Relaxed structures from a DFT study of Si on Ga's site at the coherent twin boundary on (111) in GaP (F-43m); a rotation twin

They can include metastable forms, forms that only their symmetry keeps from distorting, and reference structures, such as a clean host or a free molecule. Many lattices were held, and may come from another functional. Learned potentials proposed many of the starting structures, and made any amorphous part.

A periodic cell with the fault and a point defect at one site (143 Ga, 144 P and 1 Si atoms, charge +1), relaxed in r2SCAN:
288
Lattice="11.5961 -6.695 0 0 13.3901 0 0 0 37.8991" pbc="T T T"
P 11.594 -6.691 2.352
P 5.802 -3.347 2.361
P 9.66 -3.342 2.356
P 3.866 0.004 2.355
P 7.729 0.004 2.353
P 11.594 0.012 2.361
P 5.79 3.348 2.361
P 1.931 3.354 2.355
P 9.66 3.35 2.355
P 3.863 6.699 2.353
P 7.726 6.699 2.356
P 1.931 10.045 2.355
Ga 7.736 -4.463 3.148
Ga 11.594 -4.457 3.127
Ga 1.933 -1.113 3.127
Ga 5.799 -1.114 3.137
Ga 9.661 -1.108 3.137
Ga 3.856 2.232 3.147
Ga 7.726 2.234 3.137
Ga 11.594 2.244 3.148
Ga 1.93 5.587 3.137
Ga 5.793 5.582 3.137
Ga 9.66 5.582 3.127
Ga 3.866 8.929 3.137
P 7.742 -4.467 5.531
P 11.595 -4.45 5.504
P 1.938 -1.115 5.504
P 5.803 -1.115 5.51
P 9.662 -1.105 5.51
P 3.852 2.229 5.529
P 7.724 2.233 5.51
P 11.594 2.252 5.531
P 1.931 5.591 5.51
P 5.791 5.58 5.51
P 9.655 5.58 5.504
P 3.869 8.928 5.51
Ga 9.685 -5.587 6.284
Ga 3.873 -2.232 6.289
Ga 7.737 -2.228 6.298
Ga 11.595 -2.216 6.289
Ga 1.91 1.108 6.283
Ga 5.793 1.114 6.298
Ga 9.659 1.126 6.298
Ga 3.857 4.468 6.298
Ga 7.72 4.463 6.289
Ga 11.595 4.494 6.284
Ga 1.934 7.822 6.298
Ga 5.8 7.809 6.298
P 9.731 -5.615 8.693
P 3.878 -2.235 8.658
P 7.746 -2.241 8.667
P 1.865 1.081 8.692
P 5.779 1.112 8.667
P 9.667 1.14 8.667
P 0 4.481 8.658
P 3.85 4.455 8.667
P 7.717 4.459 8.658
P 1.928 7.835 8.667
P 5.817 7.807 8.667
P -0.001 11.24 8.694
Ga 5.81 -3.351 9.468
Ga 9.689 -3.332 9.48
Si 0.001 0.004 9.458
Ga 3.862 -0.025 9.479
Ga 7.731 0.003 9.466
Ga 5.785 3.343 9.468
Ga 1.907 3.363 9.479
Ga 9.64 3.368 9.479
Ga 0 6.712 9.468
Ga 3.865 6.699 9.466
Ga 7.734 6.67 9.479
Ga 1.956 10.063 9.479
P 5.799 -3.347 11.841
P 9.666 -3.338 11.845
P 0.001 0.001 11.755
P 3.874 -0.005 11.844
P 7.731 0 11.839
P 5.798 3.348 11.841
P 9.656 3.345 11.845
P 1.933 3.358 11.844
P 0.001 6.697 11.841
P 3.866 6.696 11.838
P 7.724 6.691 11.844
P 1.941 10.041 11.844
Ga 9.647 -5.569 12.613
Ga 3.871 -2.234 12.647
Ga 7.726 -2.227 12.64
Ga 1.952 1.127 12.612
Ga 5.806 1.119 12.64
Ga 9.663 1.109 12.64
Ga 0.001 4.47 12.647
Ga 3.872 4.469 12.64
Ga 7.726 4.461 12.646
Ga 1.934 7.805 12.64
Ga 5.792 7.814 12.64
Ga 0.001 11.139 12.614
P 9.676 -5.587 14.974
P 3.869 -2.235 15.001
P 7.734 -2.233 14.996
P 1.923 1.108 14.973
P 5.8 1.113 14.996
P 9.664 1.115 14.996
P 0.002 4.465 15.001
P 3.866 4.462 14.996
P 7.73 4.46 15.001
P 1.936 7.81 14.997
P 5.8 7.808 14.997
P 0.001 11.17 14.975
Ga 7.737 -4.468 15.777
Ga 1.936 -1.118 15.784
Ga 5.801 -1.118 15.793
Ga 9.664 -1.116 15.793
Ga 0.002 2.232 15.784
Ga 3.862 2.227 15.777
Ga 7.731 2.228 15.793
Ga 1.935 5.579 15.793
Ga 5.798 5.577 15.793
Ga 9.663 5.577 15.784
Ga 0.002 8.931 15.777
Ga 3.868 8.923 15.793
P 0.002 2.226 18.145
P 3.862 2.225 18.14
P 9.667 5.576 18.145
P 0.002 8.929 18.14
P 7.737 8.92 18.14
P 1.933 12.271 18.145
P 5.801 -1.12 18.151
P 9.665 -1.118 18.152
P 7.731 2.227 18.152
P 1.935 5.576 18.152
P 5.799 5.575 18.152
P 3.868 8.922 18.152
Ga 9.666 -3.352 18.939
Ga 3.866 -0.005 18.939
Ga 7.732 -0.004 18.945
Ga 1.933 3.343 18.939
Ga 5.796 3.341 18.939
Ga 9.665 3.344 18.939
Ga 0.002 6.696 18.939
Ga 3.867 6.691 18.945
Ga 7.733 6.69 18.939
Ga 1.934 10.039 18.939
Ga 5.804 10.036 18.939
Ga 0.002 13.386 18.941
P 9.666 -3.352 21.302
P 3.867 -0.004 21.302
P 7.733 -0.004 21.306
P 1.934 3.343 21.302
P 5.798 3.343 21.302
P 9.665 3.344 21.302
P 0.002 6.694 21.301
P 3.868 6.691 21.306
P 7.733 6.691 21.302
P 1.935 10.039 21.302
P 5.802 10.038 21.302
P 0.002 13.386 21.303
Ga 7.733 -2.236 22.095
Ga 1.935 1.112 22.094
Ga 5.799 1.112 22.095
Ga 9.666 1.113 22.095
Ga 0.002 4.46 22.092
Ga 3.866 4.459 22.095
Ga 7.732 4.459 22.092
Ga 1.935 7.808 22.095
Ga 5.801 7.807 22.095
Ga 9.665 7.807 22.094
Ga 0.002 11.154 22.094
Ga 3.868 11.154 22.092
P 7.733 -2.235 24.459
P 1.934 1.113 24.458
P 5.799 1.113 24.459
P 9.665 1.113 24.459
P 0.001 4.461 24.457
P 3.867 4.46 24.459
P 7.732 4.46 24.457
P 1.934 7.808 24.458
P 5.8 7.808 24.459
P 9.665 7.808 24.458
P 0.001 11.155 24.458
P 3.867 11.155 24.457
Ga 5.799 -1.119 25.247
Ga 9.665 -1.119 25.247
Ga 0.001 2.229 25.247
Ga 3.866 2.228 25.248
Ga 7.732 2.229 25.247
Ga 1.934 5.576 25.247
Ga 5.799 5.576 25.247
Ga 9.664 5.576 25.247
Ga 0.001 8.924 25.248
Ga 3.867 8.924 25.247
Ga 7.733 8.923 25.248
Ga 1.934 12.271 25.247
P 5.798 -1.118 27.612
P 9.664 -1.118 27.612
P 0 2.229 27.612
P 3.865 2.229 27.613
P 7.731 2.229 27.612
P 1.933 5.577 27.612
P 5.798 5.577 27.612
P 9.664 5.577 27.612
P 0 8.925 27.613
P 3.866 8.924 27.612
P 7.731 8.924 27.613
P 1.933 12.272 27.612
Ga 9.664 -3.35 28.405
Ga 3.865 -0.003 28.405
Ga 7.731 -0.002 28.405
Ga 1.932 3.345 28.405
Ga 5.798 3.345 28.406
Ga 9.664 3.345 28.405
Ga 0 6.693 28.406
Ga 3.865 6.693 28.405
Ga 7.731 6.693 28.405
Ga 1.933 10.04 28.405
Ga 5.798 10.04 28.406
Ga 0 13.388 28.405
P 11.595 -6.696 30.786
P 5.797 -3.348 30.785
P 9.662 -3.348 30.785
P 3.864 -0.001 30.785
P 7.73 -0.001 30.785
P 1.931 3.347 30.785
P 5.797 3.347 30.785
P 9.662 3.347 30.785
P -0.001 6.694 30.785
P 3.864 6.694 30.785
P 7.73 6.694 30.785
P 1.932 10.042 30.785
Ga 7.73 -4.464 31.572
Ga 1.932 -1.116 31.573
Ga 5.797 -1.116 31.573
Ga 9.662 -1.116 31.573
Ga -0.001 2.232 31.573
Ga 3.864 2.231 31.572
Ga 7.73 2.231 31.573
Ga 1.932 5.579 31.573
Ga 5.797 5.579 31.573
Ga 9.662 5.579 31.574
Ga -0.001 8.926 31.572
Ga 3.864 8.926 31.573
P 7.728 -4.462 33.941
P 11.594 -4.462 33.942
P 1.931 -1.115 33.942
P 5.796 -1.115 33.942
P 9.661 -1.115 33.942
P 3.863 2.233 33.941
P 7.729 2.233 33.942
P 11.594 2.233 33.941
P 1.93 5.58 33.942
P 5.796 5.58 33.942
P 9.661 5.58 33.943
P 3.863 8.928 33.942
Ga 9.661 -5.578 34.725
Ga 3.864 -2.231 34.728
Ga 7.729 -2.23 34.725
Ga 11.594 -2.23 34.728
Ga 1.931 1.117 34.725
Ga 5.796 1.117 34.725
Ga 9.661 1.117 34.725
Ga 3.863 4.464 34.725
Ga 7.728 4.464 34.728
Ga 11.594 4.464 34.725
Ga 1.931 7.812 34.725
Ga 5.796 7.812 34.725
P 9.66 -5.576 37.097
P 3.865 -2.23 37.101
P 7.728 -2.229 37.097
P 11.594 -2.227 37.101
P 1.931 1.119 37.097
P 5.796 1.119 37.097
P 9.661 1.119 37.097
P 3.863 4.466 37.097
P 7.727 4.466 37.101
P 11.594 4.466 37.097
P 1.93 7.814 37.097
P 5.796 7.814 37.097
Ga 11.594 -6.692 37.877
Ga 5.799 -3.346 37.885
Ga 9.661 -3.344 37.88
Ga 3.864 0.004 37.88
Ga 7.729 0.003 37.879
Ga 11.594 0.007 37.885
Ga 5.793 3.349 37.884
Ga 9.661 3.35 37.88
Ga 1.931 3.351 37.88
Ga 3.863 6.698 37.879
Ga 7.728 6.699 37.881
Ga 1.931 10.045 37.88

A periodic cell with the fault and a point defect at one site (143 Ga, 144 P and 1 Si atoms, charge +1), relaxed in r2SCAN:
288
Lattice="11.5961 -6.695 0 0 13.3901 0 0 0 37.8991" pbc="T T T"
P 11.594 -6.693 2.354
P 5.798 -3.346 2.357
P 9.661 -3.345 2.354
P 3.865 0.002 2.353
P 7.731 0.001 2.357
P 1.931 3.35 2.354
P 9.661 3.349 2.357
P 5.798 3.35 2.354
P -0.001 6.698 2.357
P 3.864 6.698 2.356
P 7.729 6.696 2.356
P 1.932 10.043 2.354
Ga 7.731 -4.463 3.141
Ga 11.593 -4.46 3.133
Ga 1.932 -1.116 3.132
Ga 5.797 -1.114 3.138
Ga 9.664 -1.114 3.141
Ga 3.866 2.235 3.132
Ga 7.729 2.232 3.141
Ga 11.595 2.236 3.141
Ga 1.932 5.581 3.138
Ga 5.795 5.581 3.141
Ga 9.662 5.581 3.138
Ga 3.865 8.93 3.141
P 7.731 -4.464 5.515
P 11.592 -4.461 5.506
P 5.797 -1.115 5.512
P 9.665 -1.115 5.516
P 3.867 2.235 5.506
P 7.727 2.231 5.516
P 11.594 2.235 5.516
P 1.931 5.581 5.512
P 5.794 5.579 5.516
P 9.661 5.58 5.512
P 3.865 8.93 5.515
P 1.931 12.272 5.506
Ga 9.665 -5.581 6.296
Ga 3.865 -2.227 6.296
Ga 7.731 -2.231 6.294
Ga 1.932 1.117 6.263
Ga 5.793 1.114 6.296
Ga 9.662 1.117 6.297
Ga 0.002 4.463 6.297
Ga 3.86 4.463 6.297
Ga 7.728 4.464 6.294
Ga 11.594 4.469 6.296
Ga 1.931 7.814 6.294
Ga 5.797 7.812 6.297
P 1.931 1.115 8.638
P 9.666 -5.58 8.675
P 3.862 -2.227 8.675
P 7.728 -2.231 8.665
P 5.791 1.114 8.675
P 9.661 1.116 8.67
P 0.002 4.459 8.675
P 3.86 4.46 8.675
P 7.729 4.464 8.665
P 1.93 7.81 8.665
P 5.796 7.811 8.67
P 0 11.163 8.675
Ga 0.016 0.01 9.443
Ga 3.846 0.01 9.444
Ga 1.931 3.327 9.444
Ga 5.797 -3.346 9.457
Ga 9.659 -3.346 9.454
Ga 7.728 -0.001 9.457
Ga 5.798 3.349 9.454
Ga 9.661 3.349 9.457
Ga 0 6.695 9.457
Ga 3.862 6.695 9.457
Ga 7.73 6.694 9.457
Ga 1.931 10.04 9.454
P 5.782 -3.335 11.839
P 9.65 -3.341 11.836
P 7.71 0.004 11.838
P 5.808 3.353 11.836
P 9.676 3.36 11.838
P 0.003 6.674 11.839
P 3.858 6.675 11.838
P 7.748 6.699 11.838
P 1.931 10.028 11.836
P 0.066 0.038 11.866
P 3.794 0.04 11.867
P 1.931 3.267 11.866
Ga 9.663 -5.554 12.649
Ga 7.717 -2.226 12.64
Ga 11.574 -2.248 12.649
Si 1.929 1.115 12.629
Ga 5.794 1.14 12.649
Ga 9.662 1.115 12.633
Ga 3.884 4.448 12.649
Ga 7.741 4.469 12.64
Ga 1.931 7.796 12.64
Ga 5.796 7.81 12.633
Ga 0.021 11.146 12.649
Ga 3.84 11.147 12.649
P 1.932 1.114 14.91
P 7.728 -2.233 14.999
P 11.594 -2.226 15.001
P 5.803 1.112 15.001
P 9.663 1.114 14.993
P 3.865 4.469 15.001
P 7.73 4.462 14.999
P 11.589 4.458 15.001
P 1.931 7.808 14.999
P 5.797 7.809 14.993
P 9.656 7.806 15.001
P 3.87 11.152 15.001
Ga 11.578 -4.455 15.769
Ga 5.801 -1.119 15.798
Ga 9.655 -1.113 15.794
Ga 3.881 2.24 15.769
Ga 7.738 2.233 15.794
Ga 11.594 2.222 15.794
Ga 1.932 5.582 15.798
Ga 5.804 5.583 15.794
Ga 9.657 5.575 15.798
Ga 3.865 8.917 15.794
Ga 7.722 8.928 15.794
Ga 1.932 12.252 15.769
P 1.933 -1.104 18.131
P 0.011 2.223 18.131
P 3.854 2.224 18.131
P 5.799 -1.118 18.154
P 9.665 -1.117 18.152
P 7.73 2.228 18.152
P 11.594 2.231 18.152
P 1.932 5.58 18.154
P 5.796 5.578 18.152
P 9.662 5.577 18.154
P 3.866 8.926 18.152
P 7.731 8.923 18.151
Ga 9.668 -3.352 18.932
Ga 3.866 -0.001 18.941
Ga 7.732 -0.002 18.948
Ga 1.932 3.348 18.941
Ga 5.793 3.343 18.934
Ga 9.662 3.345 18.948
Ga -0.001 6.695 18.947
Ga 3.865 6.696 18.947
Ga 7.729 6.693 18.947
Ga 11.595 6.693 18.941
Ga 1.932 10.047 18.933
Ga 5.799 10.04 18.947
P 9.669 -3.353 21.296
P 0.002 -0.001 21.301
P 3.865 -0.001 21.301
P 7.732 -0.003 21.307
P 1.933 3.344 21.301
P 5.794 3.343 21.297
P 9.663 3.345 21.307
P 0.001 6.694 21.306
P 3.866 6.694 21.306
P 7.73 6.692 21.306
P 1.933 10.046 21.296
P 5.799 10.04 21.306
Ga 3.866 -2.233 22.095
Ga 7.735 -2.236 22.094
Ga 1.933 1.114 22.097
Ga 5.798 1.113 22.096
Ga 9.664 1.114 22.099
Ga 0.001 4.46 22.095
Ga 3.865 4.461 22.095
Ga 7.728 4.459 22.094
Ga 1.933 7.813 22.094
Ga 5.799 7.809 22.099
Ga 9.664 7.808 22.095
Ga 0 11.157 22.096
P 9.665 -5.581 24.458
P 3.866 -2.232 24.457
P 7.734 -2.234 24.456
P 1.934 1.115 24.458
P 5.799 1.114 24.458
P 9.665 1.114 24.461
P 0.002 4.461 24.458
P 3.866 4.462 24.458
P 7.73 4.461 24.457
P 1.934 7.812 24.456
P 5.799 7.81 24.46
P 0.002 11.158 24.458
Ga 7.733 -4.465 25.25
Ga 1.934 -1.117 25.25
Ga 5.8 -1.118 25.247
Ga 9.665 -1.118 25.25
Ga 0.001 2.23 25.25
Ga 3.866 2.23 25.25
Ga 7.732 2.23 25.25
Ga 1.934 5.579 25.247
Ga 5.799 5.578 25.25
Ga 9.663 5.577 25.247
Ga 0.001 8.926 25.25
Ga 3.866 8.926 25.25
P 7.733 -4.463 27.612
P 1.935 -1.116 27.612
P 5.8 -1.116 27.611
P 9.665 -1.116 27.613
P 0.002 2.232 27.612
P 3.867 2.232 27.612
P 7.732 2.232 27.613
P 1.935 5.58 27.611
P 5.8 5.579 27.612
P 9.665 5.579 27.611
P 0.002 8.927 27.613
P 3.867 8.927 27.612
Ga 5.8 -3.348 28.407
Ga 9.665 -3.348 28.408
Ga 0.001 0 28.407
Ga 3.867 0 28.407
Ga 7.732 0 28.407
Ga 1.934 3.348 28.407
Ga 5.799 3.347 28.408
Ga 9.665 3.347 28.407
Ga 0.002 6.695 28.407
Ga 3.867 6.695 28.407
Ga 7.732 6.695 28.407
Ga 1.934 10.043 28.407
P 5.799 -3.346 30.785
P 9.665 -3.346 30.785
P 0.001 0.001 30.785
P 3.867 0.001 30.784
P 7.732 0.001 30.784
P 1.934 3.349 30.785
P 5.799 3.349 30.785
P 9.665 3.349 30.785
P 0.001 6.696 30.785
P 3.867 6.696 30.785
P 7.732 6.696 30.785
P 1.934 10.044 30.785
Ga 7.732 -4.462 31.574
Ga 1.934 -1.115 31.575
Ga 5.799 -1.114 31.574
Ga 9.665 -1.114 31.574
Ga 0.001 2.233 31.574
Ga 3.866 2.233 31.575
Ga 7.732 2.233 31.575
Ga 1.934 5.58 31.574
Ga 5.799 5.581 31.574
Ga 9.665 5.581 31.574
Ga 0.001 8.928 31.574
Ga 3.867 8.928 31.574
P 7.731 -4.461 33.941
P 1.933 -1.114 33.941
P 5.798 -1.114 33.941
P 9.664 -1.113 33.941
P 0 2.234 33.941
P 3.866 2.234 33.941
P 7.731 2.234 33.941
P 1.933 5.581 33.941
P 5.798 5.581 33.941
P 9.664 5.581 33.941
P 0 8.929 33.941
P 3.866 8.929 33.941
Ga 9.663 -5.577 34.727
Ga 3.866 -2.23 34.727
Ga 7.731 -2.229 34.727
Ga 1.933 1.118 34.727
Ga 5.799 1.118 34.727
Ga 9.664 1.118 34.727
Ga 0 4.466 34.727
Ga 3.866 4.466 34.727
Ga 7.732 4.466 34.727
Ga 1.933 7.813 34.727
Ga 5.798 7.813 34.727
Ga 0 11.16 34.727
P 9.662 -5.577 37.097
P 3.865 -2.23 37.097
P 7.73 -2.229 37.097
P 1.932 1.118 37.097
P 5.798 1.118 37.097
P 9.663 1.118 37.098
P -0.001 4.466 37.097
P 3.865 4.466 37.097
P 7.731 4.466 37.097
P 1.932 7.812 37.097
P 5.798 7.813 37.098
P -0.001 11.16 37.098
Ga 5.798 -3.346 37.883
Ga 9.662 -3.345 37.881
Ga -0.001 0.002 37.881
Ga 3.865 0.002 37.88
Ga 7.731 0.002 37.883
Ga 1.932 3.35 37.881
Ga 9.663 3.349 37.883
Ga 5.798 3.35 37.881
Ga 0 6.698 37.883
Ga 3.865 6.697 37.883
Ga 7.73 6.697 37.883
Ga 1.932 10.044 37.881

A periodic cell with the fault and a point defect at one site (143 Ga, 144 P and 1 Si atoms, charge +1), relaxed in r2SCAN:
288
Lattice="11.5961 -6.695 0 0 13.3901 0 0 0 37.8991" pbc="T T T"
P 3.87 -0.003 2.349
P 1.931 3.356 2.349
P 11.588 6.692 2.349
P 9.674 -3.354 2.375
P 5.802 -3.349 2.355
P 7.734 -0.002 2.355
P 5.784 3.341 2.375
P 9.657 3.346 2.355
P -0.001 6.702 2.355
P 3.863 6.702 2.355
P 7.724 6.693 2.355
P 1.931 10.058 2.375
Ga 1.931 -1.089 3.13
Ga 5.806 -1.119 3.136
Ga 9.669 -1.115 3.143
Ga 0.021 2.22 3.13
Ga 3.842 2.22 3.13
Ga 7.727 2.227 3.143
Ga 11.592 2.239 3.143
Ga 1.932 5.59 3.136
Ga 5.79 5.58 3.143
Ga 9.654 5.576 3.136
Ga 3.867 8.934 3.142
Ga 7.733 8.922 3.143
P 7.75 -4.468 5.512
P 5.811 -1.121 5.506
P 9.68 -1.126 5.512
P 1.934 -1.035 5.541
P 0.069 2.194 5.541
P 3.799 2.194 5.541
P 7.714 2.227 5.512
P 1.934 5.594 5.506
P 5.784 5.569 5.512
P 9.653 5.574 5.506
P 0.005 8.948 5.512
P 3.864 8.947 5.512
Ga 3.888 -2.215 6.319
Ga 7.745 -2.237 6.308
Si 1.934 1.118 6.307
Ga 5.798 1.092 6.32
Ga 9.665 1.118 6.307
Ga 0.025 4.476 6.319
Ga 3.843 4.476 6.319
Ga 7.72 4.458 6.308
Ga 11.577 4.48 6.319
Ga 1.935 7.827 6.307
Ga 5.8 7.812 6.307
Ga 9.667 7.787 6.319
P 1.937 1.118 8.588
P 9.66 -5.575 8.672
P 7.736 -2.23 8.667
P 11.595 -2.224 8.672
P 5.81 1.12 8.672
P 9.668 1.118 8.667
P 3.875 4.471 8.671
P 7.734 4.465 8.667
P 1.937 7.814 8.667
P 5.802 7.813 8.667
P 0.002 11.153 8.671
P 3.871 11.153 8.671
Ga 3.889 -0.009 9.447
Ga 1.937 3.372 9.447
Ga 11.581 6.686 9.447
Ga 5.811 -3.35 9.472
Ga 9.663 -3.342 9.472
Ga 7.743 -0.002 9.471
Ga 9.66 3.346 9.472
Ga 5.807 3.352 9.472
Ga 0.005 6.706 9.472
Ga 3.87 6.706 9.471
Ga 7.728 6.692 9.472
Ga 1.937 10.04 9.472
P 5.803 -3.346 11.841
P 9.667 -3.345 11.84
P 0.014 0.007 11.82
P 3.862 0.006 11.82
P 7.736 0.001 11.841
P 1.938 3.339 11.82
P 5.805 3.35 11.84
P 9.668 3.349 11.841
P 0.005 6.697 11.841
P 3.87 6.697 11.841
P 7.736 6.696 11.841
P 1.938 10.043 11.84
Ga 9.671 -5.578 12.627
Ga 3.869 -2.228 12.627
Ga 7.735 -2.23 12.638
Ga 1.938 1.117 12.634
Ga 5.8 1.117 12.627
Ga 9.668 1.117 12.638
Ga 0.006 4.462 12.627
Ga 3.869 4.462 12.627
Ga 7.737 4.465 12.638
Ga 1.938 7.811 12.638
Ga 5.803 7.812 12.637
Ga 0.006 11.162 12.627
P 9.672 -5.58 14.988
P 3.871 -2.228 14.988
P 7.737 -2.231 14.995
P 1.938 1.116 14.991
P 5.801 1.115 14.988
P 9.669 1.116 14.995
P 0.008 4.463 14.988
P 3.868 4.462 14.988
P 7.735 4.464 14.995
P 1.938 7.812 14.995
P 5.803 7.812 14.995
P 0.005 11.162 14.988
Ga 7.738 -4.464 15.784
Ga 1.938 -1.116 15.784
Ga 5.803 -1.115 15.785
Ga 9.671 -1.117 15.784
Ga 0.005 2.233 15.784
Ga 3.87 2.232 15.784
Ga 7.734 2.231 15.784
Ga 1.938 5.58 15.785
Ga 5.801 5.579 15.784
Ga 9.668 5.579 15.785
Ga 0.005 8.93 15.784
Ga 3.871 8.93 15.784
P 7.737 -4.465 18.146
P 1.937 -1.116 18.146
P 5.803 -1.116 18.147
P 9.67 -1.117 18.146
P 0.005 2.231 18.146
P 3.87 2.231 18.146
P 7.734 2.23 18.146
P 1.937 5.579 18.147
P 5.801 5.578 18.146
P 9.668 5.579 18.147
P 0.005 8.928 18.146
P 3.87 8.928 18.146
Ga 5.803 -3.348 18.938
Ga 9.669 -3.348 18.938
Ga 0.004 -0.001 18.938
Ga 3.87 -0.001 18.938
Ga 7.736 -0.001 18.937
Ga 1.937 3.347 18.938
Ga 5.802 3.346 18.939
Ga 9.667 3.347 18.937
Ga 0.005 6.695 18.938
Ga 3.87 6.695 18.937
Ga 7.735 6.694 18.937
Ga 1.937 10.043 18.938
P 5.8 -3.349 21.302
P 9.665 -3.349 21.302
P 0.001 -0.002 21.302
P 3.867 -0.002 21.302
P 7.732 -0.002 21.302
P 1.934 3.346 21.302
P 5.799 3.346 21.303
P 9.665 3.346 21.302
P 0.002 6.694 21.302
P 3.867 6.694 21.302
P 7.732 6.693 21.302
P 1.934 10.041 21.302
Ga 3.866 -2.233 22.092
Ga 7.732 -2.233 22.092
Ga 1.934 1.114 22.092
Ga 5.799 1.114 22.092
Ga 9.664 1.114 22.092
Ga 0.001 4.462 22.092
Ga 3.866 4.462 22.092
Ga 7.732 4.462 22.092
Ga 1.934 7.81 22.092
Ga 5.799 7.809 22.092
Ga 9.664 7.809 22.092
Ga 0.001 11.156 22.092
P 7.729 -2.234 24.458
P 11.595 -2.234 24.458
P 1.931 1.114 24.458
P 5.796 1.113 24.458
P 9.662 1.114 24.458
P 3.864 4.461 24.458
P 7.729 4.461 24.458
P 11.595 4.461 24.458
P 1.931 7.809 24.458
P 5.797 7.809 24.458
P 9.662 7.808 24.458
P 3.864 11.156 24.458
Ga 11.594 -4.466 25.246
Ga 5.796 -1.118 25.246
Ga 9.661 -1.118 25.246
Ga 3.863 2.229 25.246
Ga 7.729 2.229 25.246
Ga 11.594 2.229 25.246
Ga 1.931 5.577 25.246
Ga 5.796 5.577 25.246
Ga 9.661 5.577 25.246
Ga 3.863 8.924 25.246
Ga 7.729 8.924 25.246
Ga 1.931 12.272 25.246
P 11.592 -4.466 27.613
P 5.794 -1.118 27.613
P 9.659 -1.118 27.613
P 3.861 2.229 27.613
P 7.727 2.229 27.613
P 11.592 2.229 27.613
P 1.929 5.577 27.613
P 5.794 5.577 27.613
P 9.659 5.577 27.613
P 3.861 8.924 27.613
P 7.727 8.924 27.613
P 1.929 12.272 27.613
Ga 9.659 -3.35 28.404
Ga 3.861 -0.003 28.405
Ga 7.726 -0.003 28.404
Ga 11.592 -0.003 28.405
Ga 1.928 3.345 28.405
Ga 5.793 3.345 28.404
Ga 9.659 3.345 28.404
Ga 3.861 6.692 28.404
Ga 7.726 6.692 28.404
Ga 11.591 6.692 28.405
Ga 1.928 10.04 28.404
Ga 5.794 10.04 28.405
P 9.658 -3.35 30.785
P 3.861 -0.002 30.787
P 7.725 -0.002 30.786
P 11.591 -0.002 30.786
P 1.927 3.346 30.787
P 5.793 3.346 30.786
P 9.658 3.346 30.786
P 3.86 6.693 30.786
P 7.725 6.693 30.786
P 11.59 6.693 30.787
P 1.927 10.04 30.785
P 5.793 10.041 30.786
Ga 11.591 -4.465 31.572
Ga 5.794 -1.118 31.575
Ga 9.658 -1.118 31.572
Ga 3.86 2.23 31.572
Ga 7.726 2.23 31.572
Ga 11.591 2.23 31.572
Ga 1.928 5.578 31.575
Ga 5.793 5.577 31.572
Ga 9.657 5.577 31.574
Ga 3.86 8.925 31.572
Ga 7.726 8.925 31.572
Ga 1.928 12.272 31.572
P 11.59 -4.464 33.942
P 5.794 -1.118 33.946
P 9.658 -1.117 33.942
P 3.86 2.231 33.942
P 7.725 2.23 33.942
P 11.591 2.23 33.942
P 1.927 5.58 33.946
P 5.792 5.578 33.942
P 9.656 5.577 33.946
P 3.86 8.925 33.942
P 7.725 8.925 33.942
P 1.927 12.272 33.942
Ga 7.729 -2.235 34.729
Ga 11.59 -2.233 34.725
Ga 1.928 1.115 34.721
Ga 5.793 1.115 34.725
Ga 9.658 1.115 34.724
Ga 3.86 4.463 34.725
Ga 7.722 4.46 34.729
Ga 11.591 4.461 34.725
Ga 1.928 7.813 34.729
Ga 5.793 7.81 34.724
Ga 9.657 7.81 34.725
Ga 3.86 11.157 34.725
P 7.733 -2.236 37.105
P 11.591 -2.23 37.099
P 1.928 1.116 37.095
P 5.796 1.115 37.099
P 9.659 1.116 37.097
P 3.862 4.466 37.099
P 7.72 4.459 37.105
P 11.59 4.462 37.099
P 1.929 7.819 37.105
P 5.794 7.811 37.097
P 9.657 7.81 37.099
P 3.863 11.157 37.099
Ga 9.668 -3.353 37.892
Ga 3.862 -0.001 37.871
Ga 7.73 -0.002 37.881
Ga 11.593 0.004 37.881
Ga 1.929 3.349 37.871
Ga 5.786 3.342 37.892
Ga 9.656 3.346 37.881
Ga 3.861 6.699 37.881
Ga 7.724 6.693 37.881
Ga 11.591 6.694 37.87
Ga 5.798 10.041 37.881
Ga 1.929 10.052 37.891
